Relaxed point defects in Ag2HgSiTe4 (I-42m)

Each is one defect in a periodic cell, named by the atoms that it adds and removes. Nearby atoms may have rearranged, and its site needn't be the most stable one. Unless it was free, the lattice is the bulk crystal's, which may come from another functional.

Rh in place of one Ag atom (Ag11Hg6RhSi6Te24, charge +2, atomic moments summing to 1.5 μB), relaxed in r2SCAN+rVV10:
48
Lattice="3.1388 -9.4163 -6.2901 3.1388 9.4163 -6.2901 9.4163 -3.1388 6.2901" pbc="T T T"
Ag 6.29 -3.129 -9.427
Rh 6.281 3.112 -9.444
Te 7.607 1.521 -7.901
Te 4.957 4.708 -7.918
Te 7.631 -4.854 -7.765
Te 4.826 -1.444 -7.839
Te 11.104 -1.418 -7.822
Hg 9.381 -3.156 -6.288
Si 6.195 0.005 -6.276
Si 6.221 -6.321 -6.247
Te 11.207 -4.804 -4.78
Te 7.668 -1.403 -4.777
Te 11.098 1.373 -4.76
Te 7.708 -7.703 -4.738
Te 4.722 -4.88 -4.666
Te 14.101 -1.388 -4.71
Te 4.825 1.447 -4.73
Te 7.746 4.828 -4.699
Te 4.921 7.627 -4.746
Ag 9.437 -6.201 -3.218
Ag 6.238 -3.142 -3.162
Ag 12.602 -3.095 -3.157
Ag 6.25 -9.359 -3.115
Ag 3.122 -0.002 -3.131
Ag 9.373 -0.031 -3.116
Ag 12.583 3.014 -3.142
Ag 6.224 3.173 -3.105
Ag 9.452 6.288 -3.081
Te 10.834 -7.958 -1.576
Te 7.979 -4.563 -1.571
Te 10.816 -1.748 -1.559
Te 7.98 1.74 -1.556
Te 10.919 4.531 -1.555
Te 4.585 -1.679 -1.53
Te 1.668 1.723 -1.544
Si 9.449 -9.387 -0.014
Hg 6.315 -6.238 0.02
Hg 12.449 -6.2 -0.027
Si 3.245 -3.182 -0.004
Si 9.388 -3.15 0.006
Hg 0.119 -0.102 -0.034
Hg 12.517 -0.061 -0.019
Hg 6.328 0.011 0.007
Si 9.439 3.123 -0.01
Te 10.9 1.719 1.506
Te 10.798 -4.552 1.587
Te 7.99 -1.711 1.551
Ag 9.423 0.043 3.107

Rh in place of one Ag atom (Ag11Hg6RhSi6Te24, charge +4), relaxed in r2SCAN+rVV10:
48
Lattice="3.1388 -9.4163 -6.2901 3.1388 9.4163 -6.2901 9.4163 -3.1388 6.2901" pbc="T T T"
Ag 6.301 -3.159 -9.438
Rh 6.341 3.067 -9.435
Te 4.973 4.708 -8.016
Te 7.613 1.461 -7.869
Te 4.853 -1.446 -7.841
Te 11.132 -1.415 -7.806
Te 7.626 -4.855 -7.719
Hg 9.369 -3.112 -6.281
Si 6.196 -6.34 -6.242
Si 6.17 -0.001 -6.223
Te 11.244 -4.772 -4.792
Te 7.707 -7.697 -4.729
Te 4.632 -4.887 -4.671
Te 7.615 -1.445 -4.725
Te 14.176 -1.308 -4.713
Te 11.084 1.345 -4.741
Te 4.76 1.457 -4.738
Te 7.741 4.791 -4.7
Te 4.957 7.61 -4.723
Ag 9.449 -6.154 -3.262
Ag 12.692 -3.08 -3.203
Ag 12.547 3.04 -3.184
Ag 6.28 -9.351 -3.103
Ag 6.183 -3.202 -3.133
Ag 3.109 -0.004 -3.087
Ag 9.33 -0.047 -3.098
Ag 6.198 3.154 -3.117
Te 10.843 -7.896 -1.592
Te 7.967 -4.596 -1.566
Te 10.861 -1.735 -1.612
Te 1.636 1.744 -1.565
Te 10.918 4.557 -1.572
Te 4.583 -1.684 -1.52
Te 7.962 1.75 -1.547
Hg 0.207 -0.183 -0.091
Hg 12.552 -0.016 -0.087
Si 9.455 -9.339 -0.03
Hg 12.423 -6.125 -0.04
Si 3.253 -3.212 -0.005
Si 9.411 -3.142 -0.031
Hg 6.323 0.015 0.022
Si 9.469 3.131 -0.023
Hg 6.323 -6.264 0.052
Te 7.99 -1.719 1.522
Te 10.913 1.691 1.485
Te 10.795 -4.522 1.6
Ag 9.382 0.066 3.085
Ag 6.299 -3.118 3.172

Rh in place of one Ag atom (Ag11Hg6RhSi6Te24, atomic moments summing to 1.6 μB), relaxed in r2SCAN+rVV10:
48
Lattice="3.1388 -9.4163 -6.2901 3.1388 9.4163 -6.2901 9.4163 -3.1388 6.2901" pbc="T T T"
Ag 6.308 -3.099 -9.427
Te 7.604 1.501 -7.943
Te 4.872 4.716 -7.869
Te 7.677 -4.856 -7.818
Te 4.847 -1.412 -7.836
Te 11.128 -1.411 -7.812
Si 6.264 -6.315 -6.296
Hg 3.151 -3.138 -6.304
Hg 9.397 -3.144 -6.306
Si 6.258 0.023 -6.29
Si 6.282 6.216 -6.288
Hg 15.656 -3.116 -6.244
Te 7.73 -7.709 -4.77
Te 11.161 -4.808 -4.759
Te 7.695 -1.417 -4.764
Te 4.836 1.44 -4.754
Te 11.12 1.421 -4.77
Te 4.879 7.694 -4.774
Te 4.776 -4.925 -4.731
Te 7.734 4.84 -4.742
Te 14.115 -1.326 -4.613
Ag 9.441 -6.256 -3.168
Ag 6.241 -3.161 -3.207
Ag 12.586 -3.086 -3.159
Ag 6.268 -9.379 -3.133
Rh 3.182 -6.198 -3.117
Ag 3.152 -0.018 -3.146
Ag 9.419 -0.004 -3.137
Ag 12.589 3.076 -3.126
Ag 6.265 3.153 -3.149
Ag 9.431 6.281 -3.098
Te 7.975 -4.565 -1.572
Te 10.836 -7.989 -1.535
Te 4.55 -1.755 -1.544
Te 10.824 -1.736 -1.53
Te 1.704 1.685 -1.549
Te 7.98 1.719 -1.545
Te 10.876 4.536 -1.535
Hg 6.255 -6.299 -0.059
Si 9.454 -9.417 0.037
Si 9.404 -3.171 0.004
Hg 6.291 -0.045 -0.028
Hg 12.485 0.01 0.023
Si 9.414 3.138 0.006
Te 10.838 -4.581 1.547
Te 7.998 -1.731 1.542
Te 10.829 1.75 1.575
Ag 9.411 -0.005 3.156

Rh in place of one Ag atom (Ag11Hg6RhSi6Te24, charge +1, atomic moments summing to 2.3 μB), relaxed in r2SCAN+rVV10:
48
Lattice="3.1388 -9.4163 -6.2901 3.1388 9.4163 -6.2901 9.4163 -3.1388 6.2901" pbc="T T T"
Ag 6.288 -3.13 -9.423
Rh 6.286 3.119 -9.418
Te 7.655 1.454 -7.912
Te 4.899 4.772 -7.928
Te 7.644 -4.858 -7.77
Te 4.825 -1.451 -7.826
Te 11.14 -1.429 -7.804
Hg 9.395 -3.148 -6.299
Si 6.228 0.005 -6.292
Si 6.246 -6.324 -6.239
Te 11.188 -4.809 -4.766
Te 7.67 -1.418 -4.772
Te 4.839 1.448 -4.753
Te 11.084 1.392 -4.756
Te 7.732 -7.708 -4.736
Te 4.754 -4.909 -4.666
Te 14.089 -1.379 -4.693
Te 7.725 4.832 -4.736
Te 4.9 7.645 -4.748
Ag 9.447 -6.216 -3.188
Ag 6.231 -3.141 -3.162
Ag 12.6 -3.099 -3.151
Ag 12.543 3.085 -3.163
Ag 6.295 -9.409 -3.137
Ag 3.136 0.016 -3.139
Ag 9.372 -0.028 -3.121
Ag 6.237 3.17 -3.121
Ag 9.438 6.277 -3.118
Te 7.983 -4.553 -1.571
Te 10.82 -1.738 -1.551
Te 10.828 -7.976 -1.549
Te 4.562 -1.696 -1.535
Te 1.686 1.723 -1.539
Te 7.98 1.74 -1.55
Te 10.881 4.552 -1.533
Si 9.438 -9.395 0.02
Hg 6.294 -6.258 -0.014
Hg 12.486 -6.243 -0.002
Si 3.188 -3.18 -0.016
Si 9.397 -3.146 0.006
Hg 0.079 -0.063 -0.018
Hg 6.312 -0.004 -0.008
Hg 12.54 -0.027 -0.038
Si 9.433 3.129 0.003
Te 7.993 -1.708 1.546
Te 10.887 1.713 1.515
Te 10.818 -4.545 1.571
Ag 9.42 0.036 3.125

Rh in place of one Ag atom (Ag11Hg6RhSi6Te24, charge +3, atomic moments summing to 0.8 μB), relaxed in r2SCAN+rVV10:
48
Lattice="3.1388 -9.4163 -6.2901 3.1388 9.4163 -6.2901 9.4163 -3.1388 6.2901" pbc="T T T"
Ag 6.281 -3.143 -9.409
Ag 9.397 0.043 -9.403
Rh 6.31 3.1 -9.418
Te 7.616 1.496 -7.879
Te 4.952 4.699 -7.931
Te 4.845 -1.419 -7.835
Te 11.12 -1.407 -7.792
Te 7.623 -4.845 -7.726
Si 6.212 -6.348 -6.252
Hg 9.372 -3.126 -6.269
Si 6.184 0.014 -6.228
Te 11.235 -4.76 -4.774
Te 7.709 -7.707 -4.727
Te 4.63 -4.909 -4.697
Te 7.628 -1.432 -4.727
Te 14.179 -1.338 -4.704
Te 11.092 1.374 -4.743
Te 4.793 1.463 -4.716
Te 7.74 4.805 -4.687
Te 4.918 7.614 -4.719
Ag 9.443 -6.164 -3.252
Ag 6.163 -3.191 -3.166
Ag 12.652 -3.053 -3.173
Ag 3.12 -0.035 -3.133
Ag 9.354 -0.032 -3.109
Ag 12.579 3.025 -3.138
Ag 6.208 3.175 -3.09
Ag 9.441 6.302 -3.089
Te 10.829 -7.93 -1.598
Te 7.962 -4.57 -1.584
Te 10.822 -1.746 -1.574
Te 1.672 1.707 -1.562
Te 10.918 4.545 -1.558
Te 4.567 -1.699 -1.515
Te 7.975 1.756 -1.542
Hg 12.422 -6.151 -0.067
Si 9.455 -9.344 -0.015
Hg 6.328 -6.234 0.032
Si 3.237 -3.202 0.02
Si 9.379 -3.147 -0.012
Hg 0.146 -0.129 -0.046
Hg 6.326 0.015 0.009
Hg 12.495 -0.049 -0.018
Si 9.451 3.137 -0.005
Te 7.982 -1.715 1.539
Te 10.889 1.716 1.519
Te 10.781 -4.547 1.58
Ag 9.409 0.032 3.117

Rh in place of one Ag atom (Ag31Hg16RhSi16Te64, charge -1, atomic moments summing to 0.8 μB), relaxed in r2SCAN+rVV10:
128
Lattice="12.555 12.555 0 -12.555 12.555 0 0 12.555 12.5802" pbc="T T T"
Si 3.116 3.164 0.026
Si -3.124 9.394 0.015
Si 3.141 9.417 -0.001
Hg -6.276 12.567 0.011
Hg 12.484 12.591 0.039
Si -3.138 15.703 0.002
Si 3.13 15.694 0.005
Hg 6.292 18.826 0.024
Si 3.137 21.978 0.022
Hg 0.097 6.21 0.103
Si 9.47 15.666 0.053
Te 4.574 7.996 1.533
Te -4.566 10.821 1.537
Te 1.711 10.834 1.542
Te 7.963 10.833 1.524
Te -7.984 14.273 1.538
Te -1.705 14.276 1.538
Te -4.563 17.123 1.54
Te 1.704 17.125 1.536
Te 4.582 20.55 1.548
Te -1.72 20.555 1.544
Te 1.722 23.418 1.539
Te -1.715 7.95 1.551
Te 4.557 14.274 1.55
Te 8.012 17.102 1.552
Te 1.696 4.49 1.703
Te 10.886 14.253 1.68
Rh -0.089 3.21 3.028
Ag 0.002 9.388 3.138
Ag -3.122 12.554 3.124
Ag -9.36 18.841 3.148
Ag -3.137 18.855 3.148
Ag 3.143 18.856 3.14
Ag 0.011 21.996 3.139
Ag 9.353 12.542 3.17
Ag 3.139 12.564 3.152
Ag -9.48 12.65 3.178
Ag -6.282 15.711 3.152
Ag 0.004 15.71 3.161
Ag 6.286 15.701 3.162
Ag 9.492 18.756 3.203
Ag -6.279 21.982 3.167
Ag 6.282 21.982 3.194
Te 1.247 26.705 4.547
Te 1.429 7.67 4.746
Te -1.408 11.123 4.734
Te -4.839 13.969 4.742
Te 11.256 17.266 4.667
Te 7.739 20.221 4.741
Te -1.425 23.69 4.736
Te 4.813 23.718 4.722
Te 4.84 11.122 4.768
Te 1.431 13.982 4.769
Te 7.703 13.999 4.798
Te -7.689 17.395 4.786
Te -1.432 17.403 4.763
Te 4.845 17.409 4.754
Te -4.84 20.261 4.777
Te 1.418 20.252 4.755
Si -0.001 25.177 6.233
Hg 3.036 28.183 6.198
Hg -3.134 9.431 6.289
Hg 3.112 9.395 6.277
Si -6.293 12.564 6.273
Si -0.004 12.55 6.294
Si 6.267 12.56 6.302
Hg -3.147 15.693 6.301
Hg 3.141 15.712 6.318
Hg 9.433 15.834 6.278
Si -6.264 18.828 6.312
Si -0.001 18.832 6.299
Si 6.268 18.845 6.29
Si 12.534 18.81 6.285
Hg -3.12 22.006 6.295
Hg 3.126 21.995 6.301
Te 1.422 11.124 7.834
Te -1.436 13.963 7.837
Te -7.694 20.257 7.839
Te -1.416 20.259 7.843
Te 4.833 20.274 7.814
Te 11.113 20.265 7.823
Te -4.854 23.693 7.845
Te 1.435 23.733 7.791
Te 7.693 23.689 7.806
Te -1.444 26.546 7.795
Te 4.844 26.558 7.797
Te 1.443 29.972 7.823
Te 4.828 13.967 7.852
Te -4.829 17.407 7.86
Te 1.416 17.404 7.851
Te 7.656 17.428 7.861
Ag -0.012 9.422 9.431
Ag 9.425 18.844 9.434
Ag -6.268 21.988 9.448
Ag 0.041 22.01 9.406
Ag 6.281 21.99 9.422
Ag -3.109 25.12 9.437
Ag 3.143 25.14 9.427
Ag 0.005 28.255 9.392
Ag 3.106 12.57 9.469
Ag -0.002 15.686 9.454
Ag -3.104 18.831 9.479
Ag -9.422 18.851 9.45
Ag 3.136 18.855 9.45
Ag 9.401 25.102 9.453
Ag -6.287 28.243 9.451
Ag 6.289 28.246 9.45
Te 4.569 17.124 11.045
Te -4.56 20.537 11.05
Te 7.979 20.533 11.03
Te -1.701 23.376 11.048
Te 4.557 23.397 11.03
Te 10.827 23.369 11.048
Te -4.549 26.815 11.041
Te 1.705 26.825 11.04
Te -1.702 29.662 11.033
Te 1.695 14.266 11.083
Te -1.677 17.11 11.102
Te 1.7 20.545 11.061
Te -7.992 23.392 11.054
Te 8.017 26.824 11.067
Te 4.57 29.666 11.054
Te 1.713 33.108 11.051
Hg 6.274 18.837 12.557
Si 9.394 21.961 12.576
Hg -0.001 25.111 12.578
Hg 6.259 25.128 12.562
Hg -0.017 31.406 12.575
